Relaxed structures from a DFT study of Ga on Al's site near the interface of amorphous Al2O3 on amorphous InGaZn4O7

They can include metastable forms and reference structures, such as a clean host or a free molecule. Learned potentials proposed many of the starting structures, and made any amorphous part.

A periodic cell (Al103Ga23In22O310Zn88), relaxed in HSE06:
546
Lattice="11 11 0 -11 11 0 0 0 25.5228" pbc="T T T"
Zn 3.571 4.389 0.041
Al -7.38 12.343 0.035
Al 3.619 12.346 0.032
Zn 3.569 15.388 0.035
Zn 0.557 1.34 0.181
O -2.437 7.76 0.163
Zn 0.559 12.345 0.178
O -5.481 14.884 0.164
O 5.517 14.882 0.161
O -2.436 18.761 0.165
Al -0.31 4.588 0.331
Al -0.309 15.589 0.328
Zn 2.241 6.975 0.362
Zn -0.481 7.908 0.423
Zn -5.908 8.633 0.361
Zn 5.091 8.635 0.363
Zn 2.241 17.972 0.357
Zn -0.48 18.908 0.422
Ga -4.355 11.496 0.496
Ga 6.645 11.498 0.495
O -3.995 9.728 0.562
O 7.004 9.73 0.563
In -3.423 5.825 0.659
In -3.423 16.826 0.661
O -7.797 8.84 0.766
O 3.203 8.843 0.768
O 2.999 5.614 1.422
O -4.987 7.201 1.412
O 6.012 7.203 1.413
Zn -2.38 13.293 1.411
Zn 8.62 13.294 1.412
O 2.999 16.613 1.419
O -7.038 12.858 1.691
O 3.959 12.861 1.688
O -0.563 1.556 1.822
O -0.562 12.557 1.819
O -3.225 3.979 2.055
O -0.128 4.48 2.113
O 0.873 7.603 2.091
In -3.25 8.451 2.1
In 7.751 8.451 2.1
O -4.128 12.359 2.1
O 6.87 12.361 2.099
O -3.224 14.977 2.056
O -0.126 15.48 2.11
O 0.873 18.602 2.091
In -5.275 14.195 2.261
In 5.723 14.196 2.259
Zn 4.466 6.522 2.376
Zn 4.465 17.523 2.374
O -2.344 6.585 2.542
O -2.348 17.583 2.541
Zn 1.367 5.702 2.57
Zn -8.627 8.901 2.605
Zn 2.373 8.902 2.607
Zn 1.368 16.702 2.568
Zn -0.282 10.898 2.784
Zn 10.719 10.896 2.786
O -1.459 9.358 2.933
O -1.458 20.357 2.935
O -9.316 10.684 3.041
O 1.683 10.685 3.04
Ga -7.939 11.962 3.049
Ga 3.06 11.964 3.046
Zn 0.338 2.795 3.153
Zn 0.338 13.796 3.152
O 4.874 4.873 3.303
O 4.874 15.875 3.302
Zn -0.506 7.698 3.536
Zn -0.502 18.698 3.538
In -2.058 4.824 3.633
O -7.201 7.914 3.617
O 3.799 7.914 3.618
O -4.039 9.582 3.622
O 6.962 9.583 3.622
In -2.059 15.824 3.633
O 2.182 2.448 3.793
O -6.597 11.015 3.846
O 4.402 11.016 3.843
O 2.182 13.449 3.792
Zn -4.691 11.645 3.855
Zn 6.307 11.645 3.853
O 1.964 5.463 4.443
Zn -5.701 8.935 4.435
Zn 5.301 8.933 4.433
O -5.446 13.544 4.356
O 5.551 13.546 4.354
O 1.964 16.464 4.442
In 3.442 3.858 4.635
Ga -2.359 10.006 4.58
Ga 8.642 10.007 4.581
In 3.442 14.858 4.632
O -0.787 3.396 4.683
O -0.786 14.399 4.682
Zn -5.239 5.709 4.83
O -0.727 11.158 4.773
O 10.275 11.157 4.775
Zn -5.238 16.707 4.832
O 0.924 8.38 4.864
O 0.925 19.38 4.867
O -1.033 6.301 5.012
O -1.034 17.304 5.011
Zn 2.611 7.315 5.077
Zn 2.612 18.315 5.076
Zn -9.975 10.327 5.171
Zn 1.021 10.327 5.169
O -3.415 5.015 5.277
O 7.675 11.421 5.348
O -3.413 16.014 5.28
O -3.326 11.418 5.352
O 6.347 7.363 5.548
O -4.654 7.363 5.551
In 0.39 4.83 5.734
Zn -6.744 11.454 5.736
Zn 4.254 11.452 5.733
In 0.39 15.832 5.733
O -2.073 8.619 5.756
O -2.073 19.622 5.76
Ga -2.878 6.859 5.898
Zn -1.582 12.534 5.937
Zn 9.42 12.538 5.932
Ga -2.877 17.861 5.897
O -6.357 15.636 6.084
O 4.642 15.637 6.082
O -5.896 9.736 6.193
O 5.106 9.737 6.189
O -8.599 11.214 6.21
O 2.399 11.214 6.207
In -4.552 14.214 6.184
In 6.446 14.215 6.181
In -0.262 7.936 6.591
In -0.261 18.938 6.594
O 1.807 3.582 6.672
O 1.804 14.583 6.673
O 3.241 7.732 6.85
O 3.242 18.732 6.849
Zn -4.362 10.807 6.914
Zn 6.638 10.809 6.909
Zn 1.518 1.659 7.037
O -5.631 12.455 7.018
O 5.368 12.455 7.015
Zn 1.518 12.659 7.035
O -2.813 13.449 7.147
O 8.187 13.451 7.142
Zn -5.686 8.127 7.225
Zn 5.312 8.13 7.223
O 0.561 6.16 7.415
O 0.561 17.16 7.416
O 0.725 9.455 7.509
Zn -8.251 9.584 7.467
Zn 2.741 9.584 7.465
O 0.732 20.453 7.513
O -0.301 1.467 7.597
O -0.301 12.469 7.598
O -2.261 6.915 7.718
O -2.261 17.915 7.719
Zn 4.69 5.118 7.973
Zn 4.687 16.117 7.971
Zn 2.322 6.79 8.241
O -4.739 15.047 8.188
O 6.258 15.044 8.186
Zn 2.323 17.791 8.241
Zn -1.295 2.86 8.547
Ga 1.976 3.835 8.527
O -5.398 6.76 8.533
O 5.609 6.762 8.527
O -4.223 9.664 8.459
O 6.776 9.67 8.457
Ga 1.974 14.835 8.527
Zn -6.76 12.184 8.581
Zn 4.239 12.18 8.578
Zn -1.294 13.86 8.552
Zn 0.033 10.833 8.653
Zn 0.038 21.833 8.655
Zn -3.688 5.632 8.83
Zn -4 13.374 8.81
Zn 6.999 13.369 8.802
Zn -3.681 16.635 8.826
O -7.162 10.302 8.924
O 3.832 10.3 8.917
O -8.441 13.12 8.896
O 2.56 13.12 8.893
Zn -0.746 5.723 8.956
Zn -0.741 16.723 8.961
O 3.119 5.124 9.111
In -2.664 8.517 9.131
In 8.333 8.522 9.127
O 3.118 16.124 9.111
O -2.208 4.472 9.34
O -2.205 15.473 9.344
O 0.399 4.009 9.418
O 0.403 15.011 9.428
O -1.497 10.13 9.71
O 9.508 10.127 9.708
O 2.366 7.736 9.866
O -5.314 12.414 9.934
O 5.687 12.411 9.931
O 2.378 18.735 9.867
Zn -5.29 10.249 10.096
Zn 5.713 10.251 10.098
O -2.432 13.049 10.086
O 8.565 13.046 10.079
O -0.539 7.122 10.273
O -9.821 10.967 10.26
O 1.176 10.968 10.257
O -0.53 18.122 10.275
O -3.458 7.096 10.403
Zn -5.468 7.282 10.396
Zn 5.539 7.28 10.39
O -3.449 18.101 10.405
In -8.143 9.616 10.695
In 2.854 9.613 10.691
Ga -2.432 11.378 10.834
Ga 8.571 11.377 10.829
In -8.851 12.692 10.982
In 2.147 12.694 10.977
Ga -2.574 3.68 11.106
Ga 1.098 7.263 11.073
Ga -2.571 14.686 11.112
Ga 1.106 18.264 11.072
Zn 3.479 5.109 11.237
O -6.227 8.848 11.244
O 4.773 8.848 11.23
Zn 3.476 16.109 11.231
Zn 0.407 4.395 11.382
Zn -0.208 9.976 11.4
O -3.834 10.419 11.39
O 7.178 10.405 11.387
Ga -5.594 13.474 11.4
Ga 5.405 13.48 11.39
O -4.388 14.892 11.365
O 6.61 14.898 11.358
Zn 0.412 15.403 11.394
Zn -0.209 20.971 11.404
O -7.295 14.184 11.493
O 3.704 14.186 11.487
Zn -2.017 6.954 11.721
Zn -2.006 17.963 11.723
O -1.4 4.932 11.843
O -7.514 11.318 11.826
O 3.49 11.322 11.807
O -1.396 15.938 11.848
O -6.049 6.147 11.945
O 4.961 6.146 11.934
O 1.707 5.76 12.048
O 1.211 19.816 12.047
O 1.196 8.813 12.05
O 1.716 16.771 12.06
O 0.733 2.656 12.16
O -1.201 11.429 12.18
O 9.8 11.429 12.174
O 0.732 13.656 12.161
O -1.616 8.653 12.638
O -1.578 19.653 12.652
Zn -4.53 5.298 12.784
Zn -4.525 16.3 12.785
O -2.534 2.638 12.893
O -2.533 13.646 12.903
Zn -6.261 7.854 12.981
Zn 4.76 7.864 12.97
Zn -3.265 9.592 13.033
Zn 7.765 9.59 13.032
Ga -0.806 1.976 13.128
O -5.371 12.643 13.142
O 5.632 12.649 13.132
Ga -0.809 12.978 13.125
Al -6.88 11.539 13.426
Al 4.126 11.551 13.405
O -3 6.238 13.615
O -2.996 17.242 13.618
Zn -0.015 8.579 13.687
Zn 0.037 19.584 13.698
Zn -1.336 5.279 13.794
O 3.032 7.496 13.837
Zn -1.328 16.299 13.801
O 3.02 18.54 13.891
Al 1.999 6.061 14.026
Al 2.02 17.077 14.04
O -4.655 8.329 14.115
O 6.363 8.339 14.102
Ga -3.883 13.43 14.123
Ga 7.123 13.423 14.119
Zn -6.688 14.252 14.099
Zn 4.315 14.253 14.093
Zn 1.568 2.693 14.156
O 2.729 4.428 14.237
O 0.219 6.674 14.223
Zn 1.565 13.707 14.153
O 2.74 15.439 14.243
O 0.241 17.68 14.248
O -6.768 9.992 14.346
O 4.28 10.011 14.309
O -7.812 12.661 14.298
O 3.18 12.667 14.272
O -4.814 15.075 14.347
O 6.192 15.069 14.348
O 0.195 1.252 14.431
O -0.457 3.74 14.401
O -0.437 14.767 14.4
O 0.172 12.284 14.455
O -3.793 10.645 14.623
O 7.237 10.651 14.617
O 1.157 9.646 14.84
O 1.248 20.636 14.849
Al -3.423 7.317 14.975
Al -8.137 8.926 14.954
Ga 2.84 8.92 14.967
Al -3.429 18.318 14.979
Al 5.814 9.776 15.249
Al -5.21 9.762 15.264
Al -10.623 11.007 15.569
Al 0.337 11.031 15.584
O -1.944 7.833 15.836
O -3.213 12.895 15.782
O 7.804 12.895 15.776
O -1.965 18.831 15.856
O 4.337 5.694 16.023
O 1.808 6.013 15.977
Al 0.175 6.72 16.048
O -1.306 10.44 15.989
O 9.725 10.427 15.974
Al -2.897 11.187 16.003
Al 8.141 11.19 15.993
O 4.356 16.691 16.021
O 1.843 17.017 16.004
Al -0.237 3.787 16.117
Al -0.228 14.788 16.117
Al -5.109 15.784 16.064
Al 5.903 15.779 16.063
Al 0.209 17.714 16.069
Al 2.954 4.451 16.15
O -4.171 6.378 16.238
O -6.406 14.25 16.171
O 4.591 14.242 16.167
Al 2.973 15.438 16.155
O -4.205 17.387 16.228
O 1.494 3.266 16.268
O 1.502 14.267 16.271
O -0.903 5.428 16.59
O -7.812 8.42 16.599
O -5.671 11.165 16.568
O 5.335 11.168 16.56
O -0.88 16.432 16.605
O 3.196 8.389 16.672
O -4.634 8.903 16.709
O 6.36 8.905 16.701
O -3.607 4.159 16.988
Al -1.269 8.97 16.974
O -3.6 15.173 16.982
Al -1.267 19.965 16.974
O 0.327 8.187 17.081
O -10.082 11.547 17.069
O 0.902 11.555 17.079
Al -6.157 12.788 17.121
Al 4.843 12.783 17.12
O 0.336 19.195 17.075
O -1.152 13.896 17.249
O -1.149 2.885 17.252
Al 3.513 6.496 17.424
Al 3.506 17.493 17.408
Al 1.622 2.009 17.536
Al -2.457 5.373 17.543
Al 1.623 13.011 17.541
Al 7.964 13.542 17.53
Al -3.037 13.552 17.529
Al -2.437 16.368 17.552
O -3.277 11.013 17.746
O 7.738 11.011 17.733
Al -4.582 7.46 17.8
Al 6.418 7.457 17.791
Al 1.927 19.656 17.836
O 3.06 4.732 17.936
Al 1.898 8.631 17.884
O 3.288 12.534 17.948
O 3.073 15.73 17.94
Al -4.926 10.246 17.987
Al 6.081 10.244 17.975
O -7.712 12.54 17.95
O -4.83 13.349 18.214
O 6.17 13.339 18.214
O -5.98 6.564 18.44
O 5.023 6.56 18.448
O -3.221 6.603 18.573
O -3.219 17.598 18.564
O 2.419 18.199 18.63
O 2.41 7.171 18.65
O -1.521 9.434 18.672
O -1.515 20.433 18.673
O -8.783 10.037 18.846
O 2.209 10.038 18.849
O 1.093 2.945 18.931
O 1.095 13.949 18.934
Al -0.803 3.078 19.104
O -1.833 4.58 19.099
O -5.021 8.822 19.084
O 5.986 8.821 19.079
O -2.207 12.902 19.085
O 8.791 12.9 19.09
Al -0.801 14.078 19.104
O -1.831 15.58 19.107
Al -2.067 11.142 19.239
Al 8.939 11.14 19.239
O -5.915 11.135 19.331
O 5.085 11.129 19.323
Al -7.674 11.344 19.254
Al 3.326 11.338 19.252
Al 2.504 4.184 19.486
Al 2.512 15.191 19.494
Al -5.263 14.103 19.727
Al 5.74 14.102 19.723
O -4.55 4.695 20.058
O 1.139 5.285 20.088
Al -5.81 5.935 20.079
Al 5.19 5.934 20.088
O 0.731 8.415 20.138
Al -0.997 8.509 20.065
O -7.059 14.114 20.108
O 3.945 14.111 20.109
O -4.55 15.695 20.062
O 1.138 16.298 20.075
Al -0.996 19.51 20.067
Al -2.818 5.629 20.152
Al -2.823 16.631 20.153
O 0.73 19.413 20.154
O -0.329 11.255 20.267
O 10.673 11.251 20.264
Al 2.027 17.961 20.336
Al 2.034 6.945 20.352
Al -9.821 10.147 20.424
Al 1.175 10.151 20.427
O -1.668 7.001 20.467
O -1.674 18.005 20.466
O 3.572 5.579 20.65
Al -5.957 8.643 20.573
Al 5.047 8.642 20.569
O -3.245 10.813 20.561
O 7.756 10.81 20.558
O 3.571 16.579 20.639
O -8.558 11.425 20.791
O 2.446 11.424 20.791
O -0.469 3.023 20.944
Al -4.897 11.348 20.865
Al 6.104 11.344 20.853
O -0.47 14.03 20.944
O -7.684 8.333 20.979
O 3.319 8.33 20.981
O 5.904 13.066 21.145
O -5.145 7.157 21.192
O 5.858 7.159 21.194
O -5.102 13.071 21.15
Al 0.573 4.347 21.431
Al 0.568 15.362 21.422
O -1.478 9.19 21.646
O -1.48 20.191 21.647
Al -0.254 1.423 21.669
O -5.702 9.988 21.66
O 5.3 9.988 21.657
Al -0.255 12.43 21.668
Al -6.751 13.635 21.849
Al 4.261 13.63 21.846
O -2.624 5.548 22.022
O 2.185 14.763 22.041
O -2.627 16.552 22.023
O 2.194 3.753 22.051
O 1.839 6.639 22.146
O 1.839 17.64 22.138
Al -1.971 7.296 22.189
Al -2.59 10.491 22.225
Al 8.407 10.49 22.226
Al -1.973 18.299 22.189
O -10.054 10.08 22.36
O 0.948 10.076 22.359
Al 3.287 5.332 22.515
O -1.763 12.131 22.526
O 9.236 12.129 22.524
Al 3.283 16.333 22.506
Al -8.652 11.322 22.581
Al 2.35 11.321 22.58
Al -8.018 8.064 22.746
Al 2.985 8.066 22.75
O -7.044 12.15 22.772
O 3.96 12.149 22.77
O -6.285 15.079 22.823
O 4.714 15.077 22.819
O 1.065 1.618 22.935
O 1.068 12.618 22.93
O -0.212 4.812 22.963
O -3.366 7.931 23.007
O 7.634 7.934 23.009
O -4.161 11.325 22.99
O 6.84 11.323 22.994
O -0.216 15.819 22.958
Al -5.023 7.213 23.081
Al 5.978 7.215 23.084
O -6.785 6.821 23.161
O 4.216 6.822 23.166
Al -2.044 4.586 23.34
O -0.56 7.492 23.267
Al -2.045 15.589 23.339
O -0.561 18.494 23.267
Al -0.383 9.307 23.366
Al -5.932 10.565 23.381
Al 5.07 10.566 23.379
O -3.441 14.382 23.399
O 7.558 14.38 23.399
Al -0.384 20.309 23.365
O -7.743 9.846 23.48
O 3.258 9.847 23.48
Al -3.101 12.662 23.545
Al 7.9 12.66 23.545
Al 0.821 17.357 23.647
Al 0.822 6.356 23.653
Al 1.647 3.266 23.774
Al 1.647 14.269 23.765
O -2.035 9.946 23.889
O 8.966 9.948 23.89
Al -4.955 15.217 24.003
Al 6.043 15.216 24
O 2.279 5.089 24.088
O -5.245 8.865 24.08
O 5.755 8.867 24.081
O 2.278 16.09 24.083
O -4.46 5.876 24.211
O 1.942 7.869 24.216
O -4.459 16.877 24.213
O 1.94 18.869 24.212
Al -3.299 8.889 24.545
Al 7.701 8.891 24.547
O -7.987 13.734 24.767
O 3.011 13.734 24.76
Al -8.88 9.57 24.995
Al 2.12 9.571 24.996
O 0.392 3.166 25.094
O -1.922 4.745 25.12
O 0.299 9.536 25.075
O -5.952 11.409 25.077
O 5.048 11.411 25.076
O 0.39 14.168 25.086
O -1.922 15.747 25.119
O 0.3 20.537 25.075
O -2.985 12.473 25.267
O 8.017 12.473 25.267
O 0.346 6.155 25.418
O 0.347 17.156 25.415
O -8.825 11.318 25.497
O 2.174 11.319 25.495
